Relaxed structures from a DFT study of HN(CH3)2 adsorbed on Si-terminated TaSi2(10-12)

They can include metastable forms and reference structures, such as a clean host or a free molecule. Learned potentials proposed many of the starting structures, and made any amorphous part.

A slab (C2H7NSi60Ta27), relaxed in rev-vdW-DF2 with the first 45 atoms held:
97
Lattice="14.3049 0 0 -4.6427 10.6756 0 0 0 25" pbc="T T F"
Si 10.787 1.638 6
Si 6.519 2.264 6.038
Si -0.298 5.197 6
Si 9.74 5.822 6.038
Si 2.923 8.755 6
Si -1.344 9.381 6.038
Si 13.721 0.529 6.488
Si 2.636 4.087 6.488
Si 5.857 7.646 6.488
Ta 8.317 0.564 6.88
Si 4.068 1.101 6.86
Ta 11.538 4.123 6.88
Si 7.289 4.66 6.86
Ta 0.454 7.681 6.88
Si 10.509 8.218 6.86
Ta 0.257 3.004 7.31
Ta 3.478 6.563 7.31
Ta 6.698 10.121 7.31
Ta 1.67 0.107 7.74
Ta 4.891 3.665 7.74
Ta 8.112 7.224 7.74
Si 9.069 3.049 7.759
Si -2.015 6.607 7.759
Si 1.205 10.166 7.759
Si 12.182 1.921 8.132
Si 1.098 5.48 8.132
Si 4.319 9.038 8.132
Si 6.761 2.045 8.581
Si 2.493 2.671 8.62
Si 9.981 5.604 8.581
Si 5.714 6.229 8.62
Si -1.103 9.162 8.581
Si 8.935 9.788 8.62
Si 9.695 0.936 9.069
Si -1.389 4.494 9.069
Si 1.831 8.053 9.069
Si 0.042 1.508 9.442
Si 3.263 5.067 9.442
Si 6.483 8.625 9.442
Ta 4.291 0.971 9.461
Ta 7.512 4.53 9.461
Ta 10.733 8.088 9.461
Ta 10.536 3.411 9.891
Ta -0.548 6.97 9.891
Ta 2.672 10.528 9.891
Ta 11.948 0.52 10.305
Si 5.049 3.447 10.31
Ta 0.864 4.074 10.297
Si 8.259 6.996 10.302
Ta 4.084 7.632 10.3
Si -2.804 10.57 10.312
Si 8.178 2.326 10.696
Si 11.405 5.878 10.688
Si 0.321 9.437 10.693
Si 12.772 3.088 11.166
Si 1.69 6.642 11.175
Si 4.915 10.201 11.174
Si 2.708 2.465 11.254
Si 5.919 6.02 11.272
Si 9.105 9.574 11.258
Si 5.657 1.37 11.71
Si 8.866 4.912 11.71
Si -2.192 8.457 11.701
Ta 0.286 1.43 12.007
Ta 3.505 4.967 12.025
Ta 6.73 8.526 12.027
Si 10.395 1.932 12.216
Si -0.688 5.496 12.219
Si 2.538 9.046 12.209
Ta 9.769 7.338 12.346
Ta 3.343 0.231 12.364
Ta 6.544 3.789 12.386
Ta 7.915 0.917 12.841
Ta 11.128 4.479 12.834
Ta 0.045 8.041 12.849
Si 12.2 0.285 12.939
Si 1.126 3.828 12.938
Si 4.336 7.383 12.94
Si 4.15 2.663 13.243
Si 7.404 6.228 13.236
Si -3.668 9.856 13.21
Si 12.787 2.681 13.569
Si 8.864 3.319 13.626
Si 1.677 6.208 13.575
Si -2.246 6.877 13.62
Si 4.893 9.755 13.578
Si 1.006 10.439 13.613
N -3.68 9.738 15.23
H 9.076 8.297 15.353
H -2.959 9.003 15.355
H 2.4 0.603 15.46
H 8.566 9.986 15.63
H 0.703 1.109 15.675
C 9.355 9.248 15.826
C 1.43 0.312 15.883
H 9.477 9.11 16.91
H 1.519 0.158 16.969

A slab (C2H7NSi60Ta27), relaxed in rev-vdW-DF2 with the first 45 atoms held:
97
Lattice="14.3049 0 0 -4.6427 10.6756 0 0 0 25" pbc="T T F"
Si 10.787 1.638 6
Si 6.519 2.264 6.038
Si -0.298 5.197 6
Si 9.74 5.822 6.038
Si 2.923 8.755 6
Si -1.344 9.381 6.038
Si 13.721 0.529 6.488
Si 2.636 4.087 6.488
Si 5.857 7.646 6.488
Ta 8.317 0.564 6.88
Si 4.068 1.101 6.86
Ta 11.538 4.123 6.88
Si 7.289 4.66 6.86
Ta 0.454 7.681 6.88
Si 10.509 8.218 6.86
Ta 0.257 3.004 7.31
Ta 3.478 6.563 7.31
Ta 6.698 10.121 7.31
Ta 1.67 0.107 7.74
Ta 4.891 3.665 7.74
Ta 8.112 7.224 7.74
Si 9.069 3.049 7.759
Si -2.015 6.607 7.759
Si 1.205 10.166 7.759
Si 12.182 1.921 8.132
Si 1.098 5.48 8.132
Si 4.319 9.038 8.132
Si 6.761 2.045 8.581
Si 2.493 2.671 8.62
Si 9.981 5.604 8.581
Si 5.714 6.229 8.62
Si -1.103 9.162 8.581
Si 8.935 9.788 8.62
Si 9.695 0.936 9.069
Si -1.389 4.494 9.069
Si 1.831 8.053 9.069
Si 0.042 1.508 9.442
Si 3.263 5.067 9.442
Si 6.483 8.625 9.442
Ta 4.291 0.971 9.461
Ta 7.512 4.53 9.461
Ta 10.733 8.088 9.461
Ta 10.536 3.411 9.891
Ta -0.548 6.97 9.891
Ta 2.672 10.528 9.891
Ta 11.951 0.509 10.298
Si 5.045 3.441 10.314
Ta 0.865 4.073 10.302
Si 8.271 6.998 10.311
Ta 4.088 7.638 10.304
Si -2.814 10.56 10.313
Si 8.172 2.326 10.697
Si 11.399 5.883 10.698
Si 0.318 9.44 10.696
Si 12.778 3.081 11.17
Si 1.693 6.645 11.172
Si 4.917 10.2 11.151
Si 2.701 2.459 11.26
Si 5.92 6.019 11.271
Si 9.145 9.575 11.261
Si 5.657 1.36 11.724
Si 8.864 4.914 11.73
Si -2.216 8.478 11.716
Ta 0.287 1.408 12.029
Ta 3.507 4.97 12.026
Ta 6.731 8.528 12.016
Si 10.398 1.931 12.192
Si -0.68 5.484 12.212
Si 2.519 9.035 12.193
Ta 3.331 0.23 12.389
Ta 6.543 3.786 12.389
Ta 9.765 7.346 12.386
Ta 7.944 0.898 12.821
Ta 11.131 4.472 12.84
Ta 0.048 8.035 12.839
Si 12.18 0.284 12.925
Si 1.126 3.828 12.941
Si 4.342 7.444 12.919
Si 4.156 2.672 13.235
Si 7.377 6.228 13.248
Si -3.708 9.787 13.238
Si 12.778 2.665 13.573
Si 8.871 3.28 13.631
Si 1.683 6.208 13.573
Si -2.22 6.872 13.62
Si 5.021 9.825 13.649
Si 1.024 10.429 13.631
H 6.182 8.584 15.502
N 5.495 9.348 15.581
H 11.703 0.082 15.798
H 3.915 7.95 15.79
H 10.071 0.681 16.214
H 3.51 9.634 16.229
C 4.285 8.856 16.288
C 6.112 10.499 16.286
H 4.521 8.638 17.341
H 6.291 10.248 17.342

A slab (C2H7NSi60Ta27), relaxed in rev-vdW-DF2 with the first 45 atoms held:
97
Lattice="14.3049 0 0 -4.6427 10.6756 0 0 0 25" pbc="T T F"
Si 10.787 1.638 6
Si 6.519 2.264 6.038
Si -0.298 5.197 6
Si 9.74 5.822 6.038
Si 2.923 8.755 6
Si -1.344 9.381 6.038
Si 13.721 0.529 6.488
Si 2.636 4.087 6.488
Si 5.857 7.646 6.488
Ta 8.317 0.564 6.88
Si 4.068 1.101 6.86
Ta 11.538 4.123 6.88
Si 7.289 4.66 6.86
Ta 0.454 7.681 6.88
Si 10.509 8.218 6.86
Ta 0.257 3.004 7.31
Ta 3.478 6.563 7.31
Ta 6.698 10.121 7.31
Ta 1.67 0.107 7.74
Ta 4.891 3.665 7.74
Ta 8.112 7.224 7.74
Si 9.069 3.049 7.759
Si -2.015 6.607 7.759
Si 1.205 10.166 7.759
Si 12.182 1.921 8.132
Si 1.098 5.48 8.132
Si 4.319 9.038 8.132
Si 6.761 2.045 8.581
Si 2.493 2.671 8.62
Si 9.981 5.604 8.581
Si 5.714 6.229 8.62
Si -1.103 9.162 8.581
Si 8.935 9.788 8.62
Si 9.695 0.936 9.069
Si -1.389 4.494 9.069
Si 1.831 8.053 9.069
Si 0.042 1.508 9.442
Si 3.263 5.067 9.442
Si 6.483 8.625 9.442
Ta 4.291 0.971 9.461
Ta 7.512 4.53 9.461
Ta 10.733 8.088 9.461
Ta 10.536 3.411 9.891
Ta -0.548 6.97 9.891
Ta 2.672 10.528 9.891
Ta 11.944 0.52 10.31
Si 5.048 3.441 10.309
Ta 0.865 4.074 10.302
Si 8.266 7.015 10.305
Ta 4.085 7.636 10.302
Si -2.82 10.56 10.306
Si 8.179 2.316 10.741
Si 11.403 5.887 10.689
Si 0.316 9.442 10.691
Si 2.705 2.462 11.247
Si 12.778 3.084 11.17
Si 5.929 6.025 11.24
Si 1.697 6.643 11.174
Si 4.902 10.225 11.2
Si 9.149 9.585 11.255
Si 5.684 1.359 11.734
Si 8.886 4.949 11.67
Si -2.215 8.482 11.713
Ta 0.293 1.416 12.022
Ta 3.513 4.969 12.021
Ta 6.736 8.529 12.011
Si 10.403 1.93 12.245
Si -0.676 5.482 12.204
Si 2.553 9.044 12.208
Ta 3.326 0.234 12.366
Ta 6.545 3.814 12.379
Ta 9.768 7.36 12.38
Ta 11.142 4.489 12.834
Ta 0.049 8.024 12.833
Si 12.228 0.263 12.95
Si 1.14 3.815 12.944
Si 4.369 7.331 12.943
Ta 7.934 0.928 13.004
Si 4.152 2.672 13.224
Si 7.372 6.237 13.229
Si -3.712 9.79 13.241
Si 12.77 2.657 13.571
Si 8.863 3.433 13.566
Si 1.655 6.18 13.572
Si -2.218 6.873 13.614
Si 4.903 9.653 13.564
Si 0.95 10.383 13.582
N 7.956 1.099 15.444
H 7.697 0.12 15.618
H 10.005 0.63 15.74
H 5.929 1.694 15.653
H 9.596 2.358 15.912
H 7.123 2.999 15.864
C 9.255 1.333 16.124
C 6.911 1.942 16.076
H 9.149 1.21 17.215
H 6.898 1.784 17.168

A slab (C2H7NSi60Ta27), relaxed in rev-vdW-DF2 with the first 45 atoms held:
97
Lattice="14.3049 0 0 -4.6427 10.6756 0 0 0 25" pbc="T T F"
Si 10.787 1.638 6
Si 6.519 2.264 6.038
Si -0.298 5.197 6
Si 9.74 5.822 6.038
Si 2.923 8.755 6
Si -1.344 9.381 6.038
Si 13.721 0.529 6.488
Si 2.636 4.087 6.488
Si 5.857 7.646 6.488
Ta 8.317 0.564 6.88
Si 4.068 1.101 6.86
Ta 11.538 4.123 6.88
Si 7.289 4.66 6.86
Ta 0.454 7.681 6.88
Si 10.509 8.218 6.86
Ta 0.257 3.004 7.31
Ta 3.478 6.563 7.31
Ta 6.698 10.121 7.31
Ta 1.67 0.107 7.74
Ta 4.891 3.665 7.74
Ta 8.112 7.224 7.74
Si 9.069 3.049 7.759
Si -2.015 6.607 7.759
Si 1.205 10.166 7.759
Si 12.182 1.921 8.132
Si 1.098 5.48 8.132
Si 4.319 9.038 8.132
Si 6.761 2.045 8.581
Si 2.493 2.671 8.62
Si 9.981 5.604 8.581
Si 5.714 6.229 8.62
Si -1.103 9.162 8.581
Si 8.935 9.788 8.62
Si 9.695 0.936 9.069
Si -1.389 4.494 9.069
Si 1.831 8.053 9.069
Si 0.042 1.508 9.442
Si 3.263 5.067 9.442
Si 6.483 8.625 9.442
Ta 4.291 0.971 9.461
Ta 7.512 4.53 9.461
Ta 10.733 8.088 9.461
Ta 10.536 3.411 9.891
Ta -0.548 6.97 9.891
Ta 2.672 10.528 9.891
Ta 11.949 0.515 10.302
Si 5.05 3.439 10.31
Ta 0.867 4.08 10.304
Si 8.27 7.002 10.313
Ta 4.087 7.626 10.298
Si -2.818 10.558 10.314
Si 8.178 2.325 10.698
Si 11.402 5.881 10.696
Si 0.308 9.443 10.697
Si 12.777 3.087 11.172
Si 1.696 6.641 11.152
Si 4.915 10.198 11.17
Si 2.699 2.461 11.271
Si 5.924 6.017 11.26
Si 9.142 9.576 11.261
Si 5.643 1.356 11.73
Si 8.868 4.919 11.716
Si -2.207 8.477 11.724
Ta 0.287 1.412 12.026
Ta 3.51 4.969 12.015
Ta 6.728 8.525 12.029
Si 10.404 1.926 12.213
Si -0.703 5.476 12.192
Si 2.534 9.048 12.192
Ta 3.322 0.228 12.389
Ta 6.544 3.788 12.386
Ta 9.772 7.346 12.389
Ta 7.91 0.913 12.84
Ta 11.132 4.476 12.839
Ta 0.08 8.015 12.821
Si 12.21 0.27 12.941
Si 1.122 3.887 12.918
Si 4.316 7.403 12.926
Si 4.156 2.67 13.248
Si 7.377 6.228 13.238
Si -3.708 9.789 13.235
Si 12.769 2.65 13.573
Si 8.863 3.313 13.62
Si -2.197 6.87 13.631
Si 4.917 9.785 13.573
Si 1.007 10.397 13.63
Si 1.802 6.269 13.651
H 3.029 5.074 15.488
N 2.301 5.798 15.578
H 0.807 4.309 15.783
H 3.781 7.295 15.8
H 0.306 5.963 16.236
H 2.121 7.792 16.233
C 1.125 5.231 16.286
C 2.854 6.975 16.292
H 1.376 5.02 17.336
H 3.054 6.725 17.344

A slab (C2H7NSi60Ta27), relaxed in rev-vdW-DF2 with the first 45 atoms held:
97
Lattice="14.3049 0 0 -4.6427 10.6756 0 0 0 25" pbc="T T F"
Si 10.787 1.638 6
Si 6.519 2.264 6.038
Si -0.298 5.197 6
Si 9.74 5.822 6.038
Si 2.923 8.755 6
Si -1.344 9.381 6.038
Si 13.721 0.529 6.488
Si 2.636 4.087 6.488
Si 5.857 7.646 6.488
Ta 8.317 0.564 6.88
Si 4.068 1.101 6.86
Ta 11.538 4.123 6.88
Si 7.289 4.66 6.86
Ta 0.454 7.681 6.88
Si 10.509 8.218 6.86
Ta 0.257 3.004 7.31
Ta 3.478 6.563 7.31
Ta 6.698 10.121 7.31
Ta 1.67 0.107 7.74
Ta 4.891 3.665 7.74
Ta 8.112 7.224 7.74
Si 9.069 3.049 7.759
Si -2.015 6.607 7.759
Si 1.205 10.166 7.759
Si 12.182 1.921 8.132
Si 1.098 5.48 8.132
Si 4.319 9.038 8.132
Si 6.761 2.045 8.581
Si 2.493 2.671 8.62
Si 9.981 5.604 8.581
Si 5.714 6.229 8.62
Si -1.103 9.162 8.581
Si 8.935 9.788 8.62
Si 9.695 0.936 9.069
Si -1.389 4.494 9.069
Si 1.831 8.053 9.069
Si 0.042 1.508 9.442
Si 3.263 5.067 9.442
Si 6.483 8.625 9.442
Ta 4.291 0.971 9.461
Ta 7.512 4.53 9.461
Ta 10.733 8.088 9.461
Ta 10.536 3.411 9.891
Ta -0.548 6.97 9.891
Ta 2.672 10.528 9.891
Ta 11.948 0.513 10.298
Si 5.04 3.44 10.305
Ta 0.863 4.074 10.299
Si 8.277 7.011 10.316
Ta 4.086 7.636 10.302
Si -2.814 10.562 10.311
Si 8.182 2.318 10.689
Si 11.405 5.882 10.694
Si 0.313 9.443 10.696
Si 12.776 3.083 11.175
Si 1.694 6.644 11.174
Si 4.909 10.202 11.166
Si 2.699 2.461 11.268
Si 5.89 6.023 11.282
Si 9.153 9.579 11.254
Si 5.646 1.354 11.711
Si 8.906 4.889 11.675
Si -2.213 8.484 11.715
Ta 0.285 1.407 12.026
Ta 3.508 4.967 12.027
Ta 6.732 8.548 12.004
Si 10.398 1.935 12.222
Si -0.68 5.486 12.208
Si 2.531 9.052 12.219
Ta 3.321 0.231 12.387
Ta 6.553 3.778 12.355
Ta 9.774 7.344 12.379
Ta 7.91 0.922 12.836
Ta 11.133 4.48 12.845
Ta 0.05 8.034 12.841
Si 12.211 0.273 12.936
Si 1.12 3.819 12.94
Si 4.33 7.409 12.93
Si 4.176 2.669 13.236
Si 7.414 6.27 13.235
Si -3.72 9.779 13.249
Si 12.765 2.651 13.575
Si 8.838 3.343 13.619
Si 1.664 6.19 13.576
Si -2.213 6.877 13.614
Si 4.941 9.813 13.573
Si 0.999 10.438 13.626
N 7.002 6.516 15.225
H 6.517 7.425 15.205
H 5.157 5.477 15.262
H 8.871 7.459 15.552
H 6.58 4.522 15.764
C 6.096 5.507 15.829
H 8.813 5.719 15.957
C 8.258 6.666 16.003
H 5.898 5.76 16.881
H 8.025 6.915 17.049
